Relaxed structures from a DFT study of these cases:
- Mo(CO)6 adsorbed on Mo(110), with half a layer of O in threefold hollows (2×1)
- the reaction Mo(CO)6 → Mo(CO)5* + CO* on Mo(110), with half a layer of O in threefold hollows (2×1)

They can include metastable forms and reference structures, such as a clean host or a free molecule. Learned potentials proposed many of the starting structures, and made any amorphous part.

A slab (C6Mo65O14), relaxed in r2SCAN+rVV10 with the first 32 atoms held:
85
Lattice="10.8912 0 0 -3.6304 10.2683 0 0 0 30" pbc="T T F"
Mo 0.908 1.284 6
Mo 3.63 1.284 6
Mo 6.353 1.284 6
Mo 9.076 1.284 6
Mo 0 3.851 6
Mo 2.723 3.851 6
Mo 5.446 3.851 6
Mo 8.168 3.851 6
Mo -0.908 6.418 6
Mo 1.815 6.418 6
Mo 4.538 6.418 6
Mo 7.261 6.418 6
Mo -1.815 8.985 6
Mo 0.908 8.985 6
Mo 3.63 8.985 6
Mo 6.353 8.985 6
Mo 0 0 8.223
Mo 2.723 0 8.223
Mo 5.446 0 8.223
Mo 8.168 0 8.223
Mo -0.908 2.567 8.223
Mo 1.815 2.567 8.223
Mo 4.538 2.567 8.223
Mo 7.261 2.567 8.223
Mo -1.815 5.134 8.223
Mo 0.908 5.134 8.223
Mo 3.63 5.134 8.223
Mo 6.353 5.134 8.223
Mo -2.723 7.701 8.223
Mo 0 7.701 8.223
Mo 2.723 7.701 8.223
Mo 5.446 7.701 8.223
Mo 3.612 1.297 10.43
Mo 9.057 1.298 10.43
Mo 2.704 3.866 10.432
Mo 8.15 3.864 10.428
Mo 1.796 6.432 10.432
Mo 7.243 6.433 10.428
Mo 0.889 8.999 10.431
Mo 6.335 9 10.429
Mo 0.902 1.292 10.485
Mo 6.349 1.291 10.486
Mo -0.006 3.858 10.485
Mo 5.441 3.858 10.483
Mo -0.914 6.426 10.485
Mo 4.531 6.425 10.485
Mo -1.822 8.992 10.487
Mo 3.625 8.993 10.484
Mo 5.337 0.077 12.632
Mo 10.783 0.082 12.628
Mo 4.427 2.646 12.628
Mo 9.875 2.648 12.631
Mo 3.518 5.212 12.635
Mo 8.965 5.215 12.626
Mo 2.612 7.782 12.633
Mo 8.059 7.78 12.636
Mo 1.836 2.538 12.7
Mo 7.282 2.538 12.698
Mo 0.925 5.105 12.701
Mo 6.37 5.103 12.686
Mo 0.02 7.671 12.7
Mo 5.463 7.676 12.689
Mo -0.888 10.238 12.699
Mo 4.557 10.239 12.699
O 1.303 0.914 13.81
O 6.748 0.913 13.812
O 0.398 3.482 13.813
O 5.845 3.481 13.812
O -0.517 6.046 13.815
O 4.947 6.053 13.809
O -1.414 8.618 13.813
O 4.03 8.614 13.813
O 6.971 7.559 15.699
O 8.213 3.102 15.825
O 3.692 4.244 15.917
C 6.733 6.635 16.333
C 7.524 3.8 16.414
C 4.656 4.531 16.46
Mo 6.333 5.033 17.542
C 7.971 5.524 18.681
C 5.161 6.257 18.709
C 5.941 3.449 18.799
O -2.013 5.797 19.316
O 4.511 6.938 19.352
O 5.725 2.573 19.495

A slab (C6Mo65O14), relaxed in r2SCAN+rVV10 with the first 32 atoms held:
85
Lattice="10.8912 0 0 -3.6304 10.2683 0 0 0 30" pbc="T T F"
Mo 0.908 1.284 6
Mo 3.63 1.284 6
Mo 6.353 1.284 6
Mo 9.076 1.284 6
Mo 0 3.851 6
Mo 2.723 3.851 6
Mo 5.446 3.851 6
Mo 8.168 3.851 6
Mo -0.908 6.418 6
Mo 1.815 6.418 6
Mo 4.538 6.418 6
Mo 7.261 6.418 6
Mo -1.815 8.985 6
Mo 0.908 8.985 6
Mo 3.63 8.985 6
Mo 6.353 8.985 6
Mo 0 0 8.223
Mo 2.723 0 8.223
Mo 5.446 0 8.223
Mo 8.168 0 8.223
Mo -0.908 2.567 8.223
Mo 1.815 2.567 8.223
Mo 4.538 2.567 8.223
Mo 7.261 2.567 8.223
Mo -1.815 5.134 8.223
Mo 0.908 5.134 8.223
Mo 3.63 5.134 8.223
Mo 6.353 5.134 8.223
Mo -2.723 7.701 8.223
Mo 0 7.701 8.223
Mo 2.723 7.701 8.223
Mo 5.446 7.701 8.223
Mo 3.611 1.29 10.408
Mo 0.011 3.887 10.444
Mo 2.712 3.869 10.413
Mo 1.801 6.442 10.405
Mo 7.254 6.43 10.436
Mo 0.886 9.001 10.406
Mo 0.886 1.307 10.516
Mo 6.357 1.288 10.475
Mo 9.071 1.292 10.476
Mo 5.438 3.858 10.474
Mo 8.162 3.857 10.456
Mo -0.915 6.428 10.481
Mo 4.537 6.424 10.474
Mo -1.839 9.002 10.5
Mo 3.622 8.984 10.459
Mo 6.33 9.005 10.459
Mo 5.336 0.077 12.593
Mo 4.417 2.633 12.614
Mo 0.935 5.117 12.636
Mo 3.524 5.216 12.61
Mo 2.618 7.796 12.59
Mo 8.061 7.786 12.649
Mo 1.843 2.507 12.661
Mo 7.211 2.541 12.703
Mo 9.845 2.667 12.741
Mo 6.355 5.09 12.683
Mo 8.946 5.184 12.71
Mo 0.017 7.664 12.674
Mo 5.446 7.654 12.686
Mo -0.887 10.229 12.691
Mo 4.567 10.26 12.752
Mo 7.185 10.26 12.764
O 6.678 0.864 13.811
O 0.577 3.533 13.786
O 5.786 3.49 13.815
O 4.932 6.038 13.798
O -0.46 6.061 13.804
O -1.398 8.596 13.819
O 4.004 8.553 13.797
O 1.403 0.912 13.863
C 9.462 1.477 14.295
O 9.462 0.224 14.56
C 8.099 5.06 15.485
O 7.69 6.119 15.684
Mo 8.903 3.179 15.849
C 7.036 2.325 16.059
C -0.172 4.137 16.086
O 6.027 1.928 16.412
O 0.766 4.696 16.415
C 9.737 1.648 16.907
O 10.217 0.856 17.572
C 8.509 3.832 17.683
O 8.27 4.181 18.746

A slab (C6Mo65O14), relaxed in r2SCAN+rVV10 with the first 32 atoms held:
85
Lattice="10.8912 0 0 -3.6304 10.2683 0 0 0 30" pbc="T T F"
Mo 0.908 1.284 6
Mo 3.63 1.284 6
Mo 6.353 1.284 6
Mo 9.076 1.284 6
Mo 0 3.851 6
Mo 2.723 3.851 6
Mo 5.446 3.851 6
Mo 8.168 3.851 6
Mo -0.908 6.418 6
Mo 1.815 6.418 6
Mo 4.538 6.418 6
Mo 7.261 6.418 6
Mo -1.815 8.985 6
Mo 0.908 8.985 6
Mo 3.63 8.985 6
Mo 6.353 8.985 6
Mo 0 0 8.223
Mo 2.723 0 8.223
Mo 5.446 0 8.223
Mo 8.168 0 8.223
Mo -0.908 2.567 8.223
Mo 1.815 2.567 8.223
Mo 4.538 2.567 8.223
Mo 7.261 2.567 8.223
Mo -1.815 5.134 8.223
Mo 0.908 5.134 8.223
Mo 3.63 5.134 8.223
Mo 6.353 5.134 8.223
Mo -2.723 7.701 8.223
Mo 0 7.701 8.223
Mo 2.723 7.701 8.223
Mo 5.446 7.701 8.223
Mo 9.059 1.292 10.412
Mo 2.716 3.854 10.45
Mo 8.155 3.87 10.414
Mo 1.8 6.433 10.43
Mo 7.244 6.441 10.407
Mo 6.333 8.997 10.409
Mo 0.911 1.289 10.477
Mo 3.627 1.29 10.48
Mo 6.336 1.308 10.513
Mo -0.005 3.86 10.477
Mo 5.455 3.88 10.452
Mo -0.909 6.426 10.474
Mo 4.527 6.425 10.482
Mo -1.824 8.986 10.461
Mo 0.885 9.006 10.457
Mo 3.61 9.003 10.497
Mo 10.791 0.079 12.6
Mo 9.865 2.635 12.617
Mo 6.379 5.106 12.646
Mo 8.968 5.212 12.607
Mo 2.619 7.787 12.643
Mo 8.06 7.793 12.595
Mo 7.287 2.508 12.666
Mo 1.768 2.554 12.691
Mo 0.912 5.101 12.696
Mo 3.516 5.211 12.651
Mo -0.001 7.653 12.682
Mo 5.466 7.665 12.682
Mo 4.565 10.229 12.692
Mo 2.76 0 12.754
Mo 4.398 2.644 12.767
Mo 1.753 10.261 12.753
O 1.243 0.894 13.808
O 0.349 3.484 13.82
O 6.019 3.53 13.802
O -0.53 6.042 13.795
O 4.953 6.046 13.793
O -1.444 8.557 13.792
O 4.048 8.592 13.82
O 6.867 0.908 13.868
C 4.067 1.396 14.315
O 4.065 0.127 14.528
C 2.509 4.481 15.64
O 1.896 5.455 15.581
Mo 3.674 2.866 16.046
C 5.27 4.17 16.158
C 2.026 1.662 16.344
O 6.113 4.901 16.392
O 1.122 1.063 16.695
C 4.996 1.474 16.816
O 5.751 0.769 17.294
C 3.335 3.323 17.956
O 3.119 3.54 19.059

A slab (C6Mo65O14), relaxed in r2SCAN+rVV10 with the first 32 atoms held:
85
Lattice="10.8912 0 0 -3.6304 10.2683 0 0 0 30" pbc="T T F"
Mo 0.908 1.284 6
Mo 3.63 1.284 6
Mo 6.353 1.284 6
Mo 9.076 1.284 6
Mo 0 3.851 6
Mo 2.723 3.851 6
Mo 5.446 3.851 6
Mo 8.168 3.851 6
Mo -0.908 6.418 6
Mo 1.815 6.418 6
Mo 4.538 6.418 6
Mo 7.261 6.418 6
Mo -1.815 8.985 6
Mo 0.908 8.985 6
Mo 3.63 8.985 6
Mo 6.353 8.985 6
Mo 0 0 8.223
Mo 2.723 0 8.223
Mo 5.446 0 8.223
Mo 8.168 0 8.223
Mo -0.908 2.567 8.223
Mo 1.815 2.567 8.223
Mo 4.538 2.567 8.223
Mo 7.261 2.567 8.223
Mo -1.815 5.134 8.223
Mo 0.908 5.134 8.223
Mo 3.63 5.134 8.223
Mo 6.353 5.134 8.223
Mo -2.723 7.701 8.223
Mo 0 7.701 8.223
Mo 2.723 7.701 8.223
Mo 5.446 7.701 8.223
Mo 3.611 1.3 10.429
Mo 9.057 1.298 10.429
Mo 2.705 3.864 10.431
Mo 8.15 3.867 10.431
Mo 1.798 6.432 10.432
Mo 7.242 6.432 10.431
Mo 0.889 8.997 10.429
Mo 6.334 8.999 10.431
Mo 0.901 1.291 10.485
Mo 6.349 1.293 10.481
Mo -0.005 3.859 10.484
Mo 5.438 3.858 10.488
Mo -0.912 6.426 10.484
Mo 4.532 6.426 10.486
Mo -1.82 8.993 10.485
Mo 3.625 8.991 10.488
Mo 5.335 0.081 12.615
Mo 10.784 0.081 12.631
Mo 4.428 2.645 12.639
Mo 9.872 2.648 12.63
Mo 3.523 5.213 12.631
Mo 8.966 5.215 12.632
Mo 2.61 7.775 12.64
Mo 8.057 7.781 12.633
Mo 1.833 2.537 12.698
Mo 7.278 2.54 12.695
Mo 0.927 5.104 12.696
Mo 6.373 5.107 12.7
Mo 0.015 7.671 12.693
Mo 5.465 7.673 12.698
Mo -0.887 10.238 12.695
Mo 4.559 10.243 12.696
O 1.308 0.914 13.812
O 6.745 0.913 13.809
O 0.395 3.48 13.809
O 5.847 3.487 13.814
O -0.507 6.049 13.81
O 4.933 6.05 13.815
O -1.416 8.616 13.813
O 4.035 8.622 13.814
O 1.917 7.427 15.685
O 4.338 1.549 15.823
O 8.847 0.348 15.943
C 5.025 0.869 16.434
C 2.159 8.324 16.356
C 7.881 0.096 16.499
Mo 2.566 9.906 17.585
C 0.91 9.445 18.711
C 6.612 1.226 18.828
C 3.711 8.674 18.77
O -0.007 9.187 19.338
O 4.344 7.989 19.426
O 6.845 2.106 19.514

A slab (C6Mo65O14), relaxed in r2SCAN+rVV10 with the first 32 atoms held:
85
Lattice="10.8912 0 0 -3.6304 10.2683 0 0 0 30" pbc="T T F"
Mo 0.908 1.284 6
Mo 3.63 1.284 6
Mo 6.353 1.284 6
Mo 9.076 1.284 6
Mo 0 3.851 6
Mo 2.723 3.851 6
Mo 5.446 3.851 6
Mo 8.168 3.851 6
Mo -0.908 6.418 6
Mo 1.815 6.418 6
Mo 4.538 6.418 6
Mo 7.261 6.418 6
Mo -1.815 8.985 6
Mo 0.908 8.985 6
Mo 3.63 8.985 6
Mo 6.353 8.985 6
Mo 0 0 8.223
Mo 2.723 0 8.223
Mo 5.446 0 8.223
Mo 8.168 0 8.223
Mo -0.908 2.567 8.223
Mo 1.815 2.567 8.223
Mo 4.538 2.567 8.223
Mo 7.261 2.567 8.223
Mo -1.815 5.134 8.223
Mo 0.908 5.134 8.223
Mo 3.63 5.134 8.223
Mo 6.353 5.134 8.223
Mo -2.723 7.701 8.223
Mo 0 7.701 8.223
Mo 2.723 7.701 8.223
Mo 5.446 7.701 8.223
Mo 3.603 1.3 10.398
Mo 2.705 3.856 10.394
Mo 1.804 6.433 10.402
Mo 0.894 9.007 10.397
Mo 0.878 1.309 10.497
Mo 6.342 1.286 10.456
Mo 9.05 1.308 10.451
Mo -0.021 3.873 10.51
Mo 5.439 3.851 10.468
Mo 8.152 3.865 10.482
Mo 4.54 6.415 10.474
Mo 7.266 6.415 10.483
Mo -0.905 6.465 10.454
Mo -1.82 9.002 10.477
Mo 3.623 8.99 10.463
Mo 6.364 8.99 10.453
Mo 5.338 0.088 12.582
Mo 10.77 0.104 12.649
Mo 4.423 2.638 12.575
Mo 3.516 5.191 12.586
Mo 5.386 7.646 12.645
Mo 0.026 7.68 12.634
Mo 2.608 7.781 12.602
Mo -0.889 10.231 12.648
Mo 1.822 2.525 12.675
Mo 7.269 2.545 12.738
Mo 0.946 5.074 12.655
Mo 8.973 5.248 12.732
Mo 4.517 10.229 12.665
Mo 9.895 2.579 12.76
Mo 6.364 5.113 12.821
Mo 8.039 7.77 12.899
O 1.356 0.906 13.807
O 6.72 0.853 13.791
O 5.743 3.382 13.816
O 4.831 6.045 13.808
O -0.297 6.089 13.807
O 4.01 8.617 13.787
O 0.482 3.472 13.854
O -1.221 8.668 13.854
C 8.507 4.053 14.362
C 7.029 8.538 14.45
O 8.58 2.796 14.559
O 6.581 9.244 15.275
Mo 7.869 5.783 15.461
C 6.092 4.882 15.861
C -1.328 6.894 15.954
O 5.14 4.469 16.342
O -0.481 7.472 16.448
C 8.568 4.579 16.856
C 7.024 6.971 16.889
O 8.999 3.848 17.624
O 6.529 7.554 17.734
